Relaxed surfaces of NaAgGa6 (P4/mmm)

Miller indices refer to the conventional cell with roughly a = 4.6 Å, c = 8.0 Å. A slab's termination, or an adsorbate's site, needn't be the most stable one. Unless it was free, the lattice is the bulk crystal's, which may come from another functional.

A (100) slab (3 Ag, 18 Ga and 3 Na atoms), relaxed in r2SCAN with the first 8 atoms held:
24
Lattice="4.4666 0 0 0 7.9817 0 0 0 25.9864" pbc="T T F"
Ga 2.233 1.234 11.877
Ga 0 2.578 11.877
Ga 0 5.403 11.877
Ga 2.233 6.748 11.877
Na 0 0 14.11
Ga 2.233 2.578 14.11
Ag 0 3.991 14.11
Ga 2.233 5.403 14.11
Ga 0 2.652 7.257
Ga 0 5.329 7.257
Ga 2.233 1.268 7.375
Ga 2.233 6.714 7.375
Na 0 0 9.583
Ga 2.233 2.576 9.618
Ag 0 3.991 9.628
Ga 2.233 5.406 9.618
Ga 2.233 1.245 16.329
Ga 2.233 6.736 16.329
Ga 0 2.634 16.45
Ga 0 5.348 16.45
Na 0 0 18.519
Ga 2.233 2.576 18.572
Ga 2.233 5.405 18.572
Ag 0 3.991 18.777

A (101) slab (6 Ag, 36 Ga and 6 Na atoms), relaxed in r2SCAN:
48
Lattice="8.9331 0 0 0 9.1465 0 0 0 26.5133" pbc="T T F"
Na 0 0.108 7.715
Ga 0 5.818 8.195
Ga 4.467 6.201 8.216
Ga 2.373 2.332 8.746
Ga 6.56 2.332 8.746
Ga 2.169 6.999 8.704
Ga 6.765 6.999 8.704
Ag 0 3.347 9.065
Ag 4.467 3.782 9.267
Ga 2.259 0.024 9.917
Ga 6.674 0.024 9.917
Ga 2.112 4.777 10.061
Ga 6.821 4.777 10.061
Ga 4.467 1.33 10.456
Ga 0 1.201 10.744
Na 0 7.011 11.354
Na 4.467 7.047 11.429
Ga 0 3.689 11.774
Ga 4.467 3.567 11.981
Ga 2.088 0.098 12.561
Ga 6.845 0.098 12.561
Ga 2.252 4.766 12.685
Ga 6.681 4.766 12.685
Ag 4.467 1.085 13.122
Ag 0 1.518 13.391
Ga 2.215 6.984 13.828
Ga 6.719 6.984 13.828
Ga 2.378 2.505 13.953
Ga 6.555 2.505 13.953
Ga 0 8.182 14.533
Ga 4.467 8.06 14.739
Na 0 4.702 15.084
Na 4.467 4.738 15.16
Ga 4.467 1.402 15.769
Ga 0 1.273 16.057
Ga 2.354 6.972 16.452
Ga 6.579 6.972 16.452
Ga 2.207 2.579 16.596
Ga 6.726 2.579 16.596
Ag 0 7.967 17.246
Ag 4.467 8.402 17.448
Ga 2.094 0.271 17.767
Ga 6.839 0.271 17.767
Ga 2.298 4.751 17.809
Ga 6.635 4.751 17.809
Ga 0 5.548 18.298
Ga 4.467 5.932 18.319
Na 4.467 2.495 18.799

A (111) slab (8 Ag, 48 Ga and 8 Na atoms), relaxed in r2SCAN:
64
Lattice="6.3167 0 0 0 17.1677 0 0 0 26.5671" pbc="T T F"
Ag 0 2.768 7.919
Ga 1.94 1.406 8.689
Ga 4.376 1.406 8.689
Ga 3.158 6.254 8.735
Ga 1.32 10.327 8.67
Ga 4.997 10.327 8.67
Ga 0 14.484 8.783
Na 3.158 15.68 8.753
Na 0 7.426 8.852
Ga 1.873 12.828 9.03
Ga 4.444 12.828 9.03
Ga 1.428 4.508 9.123
Ga 4.888 4.508 9.123
Ga 3.158 8.673 9.434
Ga 0 16.992 9.425
Ag 3.158 3.046 10.552
Ag 0 11.751 10.678
Ga 0 5.239 11.231
Ga 3.158 13.711 11.237
Ga 1.706 0.816 11.329
Ga 4.611 0.816 11.329
Ga 1.395 9.454 11.327
Ga 4.921 9.454 11.327
Na 3.158 6.197 11.879
Na 0 14.702 11.905
Ga 3.158 15.986 12.212
Ga 0 7.453 12.338
Ga 1.392 3.406 12.426
Ga 4.925 3.406 12.426
Ga 1.763 11.97 12.559
Ga 4.554 11.97 12.559
Ag 0 1.426 13.295
Ag 3.158 9.931 13.272
Ga 1.395 16.555 14.008
Ga 4.921 16.555 14.008
Ga 1.766 7.951 14.141
Ga 4.55 7.951 14.141
Ga 3.158 3.904 14.23
Ga 0 12.539 14.355
Na 0 5.161 14.688
Na 3.158 13.824 14.662
Ga 1.763 1.903 15.24
Ga 4.554 1.903 15.24
Ga 1.452 10.541 15.238
Ga 4.864 10.541 15.238
Ga 3.158 6.118 15.337
Ga 0 14.814 15.331
Ag 3.158 16.774 15.889
Ag 0 8.311 16.016
Ga 0 2.684 17.133
Ga 3.158 11.533 17.142
Ga 1.73 6.849 17.444
Ga 4.587 6.849 17.444
Ga 1.286 15.697 17.538
Ga 5.031 15.697 17.538
Na 3.158 3.932 17.715
Ga 0 5.103 17.832
Na 0 12.846 17.814
Ga 3.158 14.041 17.784
Ga 1.838 1.031 17.897
Ga 4.478 1.031 17.897
Ga 1.218 9.951 17.878
Ga 5.099 9.951 17.878
Ag 3.158 8.589 18.648

A (102) slab (4 Ag, 24 Ga and 4 Na atoms), relaxed in r2SCAN:
32
Lattice="4.4666 0 0 0 11.9795 0 0 0 25.8546" pbc="T T F"
Ga 2.233 10.791 7.7
Ga 2.233 1.356 8.011
Ga 0 5.302 8.146
Ag 0 2.71 8.396
Na 0 8.578 8.393
Ga 2.233 6.197 8.919
Ga 0 11.967 8.873
Ga 2.233 3.671 9.523
Ga 2.233 10.467 10.348
Ga 2.233 7.836 10.792
Ga 0 1.942 10.99
Na 0 5.328 11.512
Ag 0 11.335 11.5
Ga 0 8.718 11.837
Ga 2.233 2.799 12.029
Ga 2.233 0.261 12.56
Ga 2.233 7.044 13.295
Ga 2.233 4.506 13.826
Ga 0 10.567 14.018
Na 0 1.977 14.343
Ag 0 7.95 14.355
Ga 0 5.364 14.865
Ga 2.233 11.449 15.063
Ga 2.233 8.818 15.507
Ga 2.233 3.635 16.332
Ga 2.233 1.109 16.936
Ga 0 7.318 16.982
Ag 0 4.595 17.458
Na 0 10.706 17.462
Ga 0 2.004 17.708
Ga 2.233 5.95 17.844
Ga 2.233 8.494 18.154

A (001) slab (2 Ag, 12 Ga and 2 Na atoms), relaxed in r2SCAN with the first 5 atoms held:
16
Lattice="4.4666 0 0 0 4.4666 0 0 0 29.5493" pbc="T T F"
Ga 2.233 0 12.813
Ga 0 2.233 12.813
Ga 2.233 2.233 14.158
Na 0 0 15.392
Ga 2.233 2.233 16.626
Na 0 4.439 7.598
Ga 2.232 2.178 8.425
Ga 4.465 2.234 9.938
Ga 2.232 4.411 9.932
Ag 0 0.005 11.366
Ga 2.228 4.424 17.912
Ga 4.466 1.741 17.967
Ag 4.46 3.901 19.412
Ga 2.228 0.293 20.702
Ga 4.464 1.736 20.815
Ga 2.233 2.608 21.857

A (201) slab (5 Ag, 30 Ga and 5 Na atoms), relaxed in r2SCAN with the first 16 atoms held:
40
Lattice="4.4666 0 0 0 16.5765 0 0 0 26.2681" pbc="T T F"
Ga 0 4.602 11.017
Ga 2.233 12.89 11.017
Ga 2.233 5.896 11.379
Na 0 15.373 11.711
Ga 2.233 8.273 12.044
Ga 2.233 1.279 12.406
Ga 0 9.568 12.406
Ag 0 2.64 12.787
Ga 2.233 4 13.167
Ga 0 12.288 13.167
Ga 2.233 13.583 13.529
Na 0 6.483 13.862
Ga 2.233 15.96 14.195
Ga 0 0.678 14.557
Ga 2.233 8.966 14.557
Ag 0 10.326 14.937
Na 0 0.065 7.688
Ga 2.233 2.412 7.853
Ag 0 3.755 8.305
Ga 2.233 4.924 9.03
Ga 0 13.611 8.95
Ga 2.233 14.786 9.224
Na 0 7.677 9.734
Ga 2.233 0.638 9.897
Ga 0 1.965 10.228
Ga 2.233 10.203 10.361
Ag 0 11.51 10.5
Ga 2.233 11.66 15.241
Ga 0 3.329 15.41
Ga 2.233 4.765 15.699
Na 0 13.983 15.943
Ga 2.233 7.148 16.406
Ga 2.233 16.442 16.803
Ga 0 8.329 16.866
Ga 2.233 2.647 17.102
Ag 0 1.244 17.194
Ga 0 10.778 17.618
Ga 2.233 12.075 17.813
Ga 2.233 14.469 18.526
Ga 0 15.615 18.722

A (211) slab (12 Ag, 72 Ga and 12 Na atoms), relaxed in r2SCAN with the first 34 atoms held:
96
Lattice="9.9875 0 0 1.9975 16.4557 0 0 0 26.4465" pbc="T T F"
Na 1.998 0.97 11.285
Na 7.99 9.198 11.285
Ga 9.988 3.714 11.628
Ga 5.993 11.941 11.628
Ga 2.996 6.697 11.911
Ga 8.989 14.924 11.911
Ga 4.994 2.41 11.955
Ga 10.986 10.637 11.955
Ag 7.99 5.326 12.254
Ag 3.995 13.554 12.254
Ga 4.994 0.015 12.554
Ga 2.996 3.956 12.597
Ga 10.986 8.243 12.554
Ga 8.989 12.184 12.597
Ga 5.993 6.939 12.88
Ga 1.998 15.167 12.88
Na 7.99 1.455 13.223
Na 3.995 9.683 13.223
Ga 5.993 4.198 13.566
Ga 1.998 12.426 13.566
Ga 8.989 7.181 13.849
Ga 4.994 15.409 13.849
Ga 0.999 2.895 13.892
Ga 6.991 11.122 13.892
Ag 3.995 5.811 14.192
Ag 9.988 14.039 14.192
Ga 0.999 0.5 14.492
Ga 8.989 4.441 14.535
Ga 6.991 8.728 14.492
Ga 4.994 12.669 14.535
Ga 1.998 7.424 14.818
Ga 7.99 15.652 14.818
Na 3.995 1.94 15.161
Na 9.988 10.168 15.161
Na 0.053 0.033 7.703
Ga 8.507 4.826 7.667
Ga 4.487 13.086 7.658
Ga 0.991 5.973 8.249
Ga 6.983 14.198 8.229
Ga 2.697 1.788 8.315
Ag 5.977 4.714 8.27
Ga 8.61 9.992 8.323
Ag 1.944 12.98 8.266
Ga 0.575 3.261 8.489
Ga 6.545 11.506 8.501
Ga 8.943 7.47 8.701
Ga 4.978 15.71 8.702
Ga 3.732 6.099 8.928
Ga 9.706 14.342 8.869
Na 1.942 8.865 9.313
Na 5.91 0.624 9.373
Ga 4.175 3.367 9.603
Ga 10.143 11.58 9.599
Ga 8.866 2.069 10.019
Ga 7.017 6.379 10.036
Ga 4.872 10.3 10.018
Ga 3.041 14.592 10.054
Ag 2.005 4.672 10.338
Ag 8.001 12.937 10.339
Ga 6.871 3.566 10.525
Ga 4.907 7.835 10.479
Ga 2.862 11.794 10.5
Ga 10.896 16.055 10.553
Ga 10.028 6.462 10.936
Ga 6.024 14.697 10.932
Ga 1.957 4.676 15.51
Ga 7.959 12.897 15.514
Ga 5.114 7.572 15.922
Ga 3.086 11.538 15.894
Ga 11.121 15.799 15.947
Ga 7.078 3.303 15.968
Ag 9.98 6.466 16.109
Ag 5.982 14.656 16.107
Ga 7.113 0.838 16.429
Ga 4.968 4.758 16.41
Ga 3.119 9.068 16.427
Ga 10.942 13.001 16.393
Ga 7.81 7.77 16.844
Ga 3.839 16.013 16.847
Na 10.043 2.273 17.134
Na 6.075 10.513 17.074
Ga 8.253 5.039 17.519
Ga 4.277 13.251 17.577
Ga 3.042 3.667 17.746
Ga 9.004 11.884 17.744
Ga 7.437 16.088 17.946
Ga 1.423 7.877 17.957
Ga 3.375 1.145 18.123
Ga 9.288 9.349 18.132
Ga 1.007 5.164 18.197
Ag 6.008 6.424 18.176
Ga 7 13.395 18.218
Ag 2.051 14.613 18.181
Na 1.945 11.104 18.744
Ga 3.478 6.312 18.779
Ga 9.495 14.507 18.788

A (112) slab (5 Ag, 30 Ga and 5 Na atoms), relaxed in r2SCAN:
40
Lattice="6.3167 0 0 0 10.1788 0 0 0 26.2582" pbc="T T F"
Ga 0 2.583 7.833
Ga 1.861 0.84 7.86
Ga 4.456 0.84 7.86
Ag 0 9.044 8.098
Na 3.158 3.97 8.212
Ga 1.811 7.096 8.42
Ga 4.506 7.096 8.42
Ga 0 5.147 8.602
Ga 3.158 1.302 10.133
Ga 1.525 9.485 10.235
Ga 4.792 9.485 10.235
Ag 3.158 7.424 10.716
Na 0 2.254 10.888
Ga 1.472 5.337 10.884
Ga 4.845 5.337 10.884
Ga 3.158 3.389 11.425
Ga 0 9.577 12.34
Ga 1.565 7.528 12.769
Ga 4.752 7.528 12.769
Na 3.158 0.379 13.129
Ag 0 5.468 13.129
Ga 1.565 3.409 13.49
Ga 4.752 3.409 13.49
Ga 0 1.36 13.918
Ga 3.158 7.547 14.833
Ga 1.472 5.6 15.374
Ga 4.845 5.6 15.374
Na 0 8.682 15.37
Ag 3.158 3.513 15.543
Ga 1.525 1.452 16.023
Ga 4.792 1.452 16.023
Ga 3.158 9.634 16.125
Ga 0 5.789 17.656
Ga 1.811 3.841 17.838
Ga 4.506 3.841 17.838
Na 3.158 6.967 18.047
Ag 0 1.893 18.16
Ga 0 8.353 18.425
Ga 1.861 10.097 18.398
Ga 4.456 10.097 18.398

A (210) slab (6 Ag, 36 Ga and 6 Na atoms), relaxed in r2SCAN with the first 20 atoms held:
48
Lattice="7.9817 0 0 0 9.9875 0 0 0 26.805" pbc="T T F"
Ga 2.578 0 11.405
Ga 5.403 0 11.405
Ga 1.234 4.994 11.405
Ga 6.748 4.994 11.405
Ga 2.578 2.996 12.404
Ga 5.403 2.996 12.404
Na 0 7.99 12.404
Ag 3.991 7.99 12.404
Ga 1.234 0.999 13.403
Ga 6.748 0.999 13.403
Ga 2.578 5.993 13.403
Ga 5.403 5.993 13.403
Na 0 3.995 14.401
Ag 3.991 3.995 14.401
Ga 2.578 8.989 14.401
Ga 5.403 8.989 14.401
Ga 2.578 1.998 15.4
Ga 5.403 1.998 15.4
Ga 1.234 6.991 15.4
Ga 6.748 6.991 15.4
Ga 3.793 2.842 7.527
Ga 4.629 8.202 7.829
Ga 3.095 0.397 8.334
Ag 4.349 5.542 8.336
Ga 5.701 0.997 8.595
Na 7.946 5.986 8.561
Ga 5.872 3.57 9.275
Ga 1.397 8.828 9.44
Ga 6.869 8.928 9.419
Ga 2.485 3.976 9.458
Ga 2.752 6.805 10.186
Na 0.223 1.837 10.416
Ag 3.942 1.994 10.425
Ga 5.432 6.987 10.392
Ag 4.04 0.003 16.38
Na 7.759 0.161 16.389
Ga 2.55 4.998 16.413
Ga 5.23 5.18 16.619
Ga 5.497 8.009 17.347
Ga 1.113 3.057 17.386
Ga 6.585 3.157 17.365
Ga 2.11 8.415 17.53
Ga 2.281 1.001 18.21
Na 0.036 5.999 18.244
Ga 4.887 1.601 18.471
Ag 3.632 6.443 18.469
Ga 3.353 3.783 18.976
Ga 4.189 9.143 19.278

A (103) slab (5 Ag, 30 Ga and 5 Na atoms), relaxed in r2SCAN with the first 13 atoms held:
40
Lattice="4.4666 0 0 0 15.5967 0 0 0 26.4141" pbc="T T F"
Ga 2.233 6.635 11.982
Ga 2.233 9.242 11.994
Ga 2.233 1.534 12.147
Na 0 4.085 12.064
Ga 2.233 14.525 12.135
Ga 0 7.323 13.136
Ag 0 9.964 13.207
Ga 0 12.606 13.278
Na 0 0.247 14.35
Ga 2.233 2.798 14.267
Ga 2.233 5.404 14.279
Ga 2.233 10.687 14.421
Ga 2.233 13.294 14.433
Ga 2.233 13.894 7.354
Na 0 11.689 7.684
Ga 2.233 0.787 8.035
Ga 0 14.941 8.523
Ag 0 2.098 8.605
Ga 0 4.696 8.865
Ga 2.233 10.173 9.528
Na 0 7.852 9.743
Ga 2.233 2.858 9.841
Ga 2.233 5.451 9.78
Ga 2.233 12.797 9.851
Ga 0 11.048 10.798
Ag 0 13.743 10.903
Ga 0 0.791 11.019
Ga 0 3.437 15.479
Ag 0 6.115 15.6
Ga 0 8.914 15.657
Ga 2.233 7.462 16.255
Ga 2.233 1.387 16.498
Ga 2.233 14.411 16.643
Na 0 12.082 16.657
Ga 2.233 9.915 16.93
Ga 0 15.093 17.573
Ag 0 2.031 17.901
Ga 0 4.688 17.997
Ga 2.233 5.931 18.2
Ga 2.233 3.224 18.553
